Relaxed crystal structures

Li2Ca3Zn2As4 (P-3m1), relaxed in r2SCAN+rVV10:
{"group": "P-3m1", "cell": {"a": 4.24, "c": 14.455}, "sites": [["Li", "2d", "1/3", "2/3", 0.1309], ["Ca", "1a", 0, 0, 0], ["Ca", "2c", 0, 0, 0.2642], ["Zn", "2d", "1/3", "2/3", 0.5639], ["As", "2d", "1/3", "2/3", 0.3857], ["As", "2d", "1/3", "2/3", 0.8685]]}

CsRb3HgAs2 (P-3m1), relaxed in r2SCAN+rVV10:
{"group": "P-3m1", "cell": {"a": 6.051, "c": 19.11}, "sites": [["Cs", "2d", "1/3", "2/3", 0.5618], ["Rb", "2d", "1/3", "2/3", 0.9354], ["Rb", "2c", 0, 0, 0.145], ["Rb", "2c", 0, 0, 0.3374], ["Hg", "2d", "1/3", "2/3", 0.2437], ["As", "2d", "1/3", "2/3", 0.1127], ["As", "2d", "1/3", "2/3", 0.3745]]}

Rb4HgAs2 (R-3m), relaxed in r2SCAN+rVV10:
{"group": "R-3m", "cell": {"a": 5.954, "c": 28.412}, "sites": [["Hg", "3a", 0, 0, 0], ["As", "6c", 0, 0, 0.0874], ["Rb", "6c", 0, 0, 0.2074], ["Rb", "6c", 0, 0, 0.384]]}

Rb2Au3As2 (P-3m1), relaxed in r2SCAN+rVV10:
{"group": "P-3m1", "cell": {"a": 6.487, "c": 12.434}, "sites": [["Rb", "2d", "1/3", "2/3", 0.9469], ["Rb", "2d", "1/3", "2/3", 0.6289], ["Au", "6i", 0.18, 0.82, 0.207], ["As", "2c", 0, 0, 0.099], ["As", "2d", "1/3", "2/3", 0.3499]]}

Cs2Au3As2 (P-3m1), relaxed in r2SCAN+rVV10:
{"group": "P-3m1", "cell": {"a": 6.654, "c": 12.6}, "sites": [["Cs", "2d", "1/3", "2/3", 0.9459], ["Cs", "2d", "1/3", "2/3", 0.6277], ["Au", "6i", 0.179, 0.821, 0.2025], ["As", "2c", 0, 0, 0.0989], ["As", "2d", "1/3", "2/3", 0.3383]]}

CsKAu3As2 (P-3m1), relaxed in r2SCAN+rVV10:
{"group": "P-3m1", "cell": {"a": 6.505, "c": 12.189}, "sites": [["Cs", "2d", "1/3", "2/3", 0.9471], ["K", "2d", "1/3", "2/3", 0.6294], ["Au", "6i", 0.179, 0.821, 0.2153], ["As", "2c", 0, 0, 0.1024], ["As", "2d", "1/3", "2/3", 0.3592]]}

K2AuAs (P-3m1), relaxed in r2SCAN+rVV10:
{"group": "P-3m1", "cell": {"a": 5.849, "c": 15.776}, "sites": [["K", "2c", 0, 0, 0.1259], ["K", "2d", "1/3", "2/3", 0.3246], ["K", "2d", "1/3", "2/3", 0.8008], ["K", "2d", "1/3", "2/3", 0.5681], ["Au", "3e", 0.5, 0, 0], ["Au", "1b", 0, 0, 0.5], ["As", "2d", "1/3", "2/3", 0.1187], ["As", "2c", 0, 0, 0.3422]]}

Cs3Rb4K2As3 (P-3m1), relaxed in r2SCAN+rVV10:
{"group": "P-3m1", "cell": {"a": 5.916, "c": 14.494}, "sites": [["As", "1a", 0, 0, 0], ["As", "2d", "1/3", "2/3", 0.6616], ["Cs", "1b", 0, 0, 0.5], ["Cs", "2d", "1/3", "2/3", 0.1711], ["Rb", "2c", 0, 0, 0.2528], ["Rb", "2d", "1/3", "2/3", 0.9175], ["K", "2d", "1/3", "2/3", 0.4211]]}

Cs5K4As3 (P-3m1), relaxed in r2SCAN+rVV10:
{"group": "P-3m1", "cell": {"a": 5.921, "c": 14.566}, "sites": [["As", "1a", 0, 0, 0], ["As", "2d", "1/3", "2/3", 0.6792], ["Cs", "1b", 0, 0, 0.5], ["Cs", "2d", "1/3", "2/3", 0.1575], ["K", "2c", 0, 0, 0.2421], ["K", "2d", "1/3", "2/3", 0.9155], ["Cs", "2d", "1/3", "2/3", 0.41]]}

Ba2AuAs (Fm-3m), relaxed in r2SCAN+rVV10:
{"group": "Fm-3m", "cell": {"a": 7.918}, "sites": [["As", "4a", 0, 0, 0], ["Au", "4b", 0.5, 0.5, 0.5], ["Ba", "8c", 0.25, 0.25, 0.25]]}

Cs3Rb4Na2As3 (P-3m1), relaxed in r2SCAN+rVV10:
{"group": "P-3m1", "cell": {"a": 5.831, "c": 14.146}, "sites": [["As", "1a", 0, 0, 0], ["As", "2d", "1/3", "2/3", 0.6524], ["Cs", "1b", 0, 0, 0.5], ["Cs", "2d", "1/3", "2/3", 0.1814], ["Rb", "2c", 0, 0, 0.2581], ["Rb", "2d", "1/3", "2/3", 0.9191], ["Na", "2d", "1/3", "2/3", 0.4389]]}

Cs2Rb3K4As3 (P-3m1), relaxed in r2SCAN+rVV10:
{"group": "P-3m1", "cell": {"a": 5.831, "c": 14.284}, "sites": [["As", "1a", 0, 0, 0], ["As", "2d", "1/3", "2/3", 0.6622], ["Rb", "1b", 0, 0, 0.5], ["Cs", "2d", "1/3", "2/3", 0.1725], ["K", "2c", 0, 0, 0.2536], ["Rb", "2d", "1/3", "2/3", 0.9175], ["K", "2d", "1/3", "2/3", 0.4208]]}

Ra4Ba2Au3As3 (P-3m1), relaxed in r2SCAN+rVV10:
{"group": "P-3m1", "cell": {"a": 5.694, "c": 13.968}, "sites": [["As", "1a", 0, 0, 0], ["As", "2d", "1/3", "2/3", 0.6611], ["Au", "1b", 0, 0, 0.5], ["Au", "2d", "1/3", "2/3", 0.1697], ["Ra", "2c", 0, 0, 0.2533], ["Ra", "2d", "1/3", "2/3", 0.9148], ["Ba", "2d", "1/3", "2/3", 0.4186]]}

Ra4Ba2Au3As3 (P-3m1), relaxed in r2SCAN+rVV10:
{"group": "P-3m1", "cell": {"a": 4.878, "c": 22.571}, "sites": [["As", "1a", 0, 0, 0], ["Ba", "2d", "1/3", "2/3", 0.0737], ["Au", "2d", "1/3", "2/3", 0.8405], ["Ra", "2c", 0, 0, 0.2507], ["As", "2d", "1/3", "2/3", 0.3296], ["Ra", "2d", "1/3", "2/3", 0.5913], ["Au", "1b", 0, 0, 0.5]]}

Ra4Ba2Au3As3 (I4/mmm), relaxed in r2SCAN+rVV10:
{"group": "I4/mmm", "cell": {"a": 5.698, "c": 24.123}, "sites": [["As", "2a", 0, 0, 0], ["As", "4e", 0, 0, 0.3301], ["Au", "2b", 0, 0, 0.5], ["Au", "4e", 0, 0, 0.1704], ["Ba", "4d", 0, 0.5, 0.25], ["Ra", "8g", 0, 0.5, 0.0845]]}
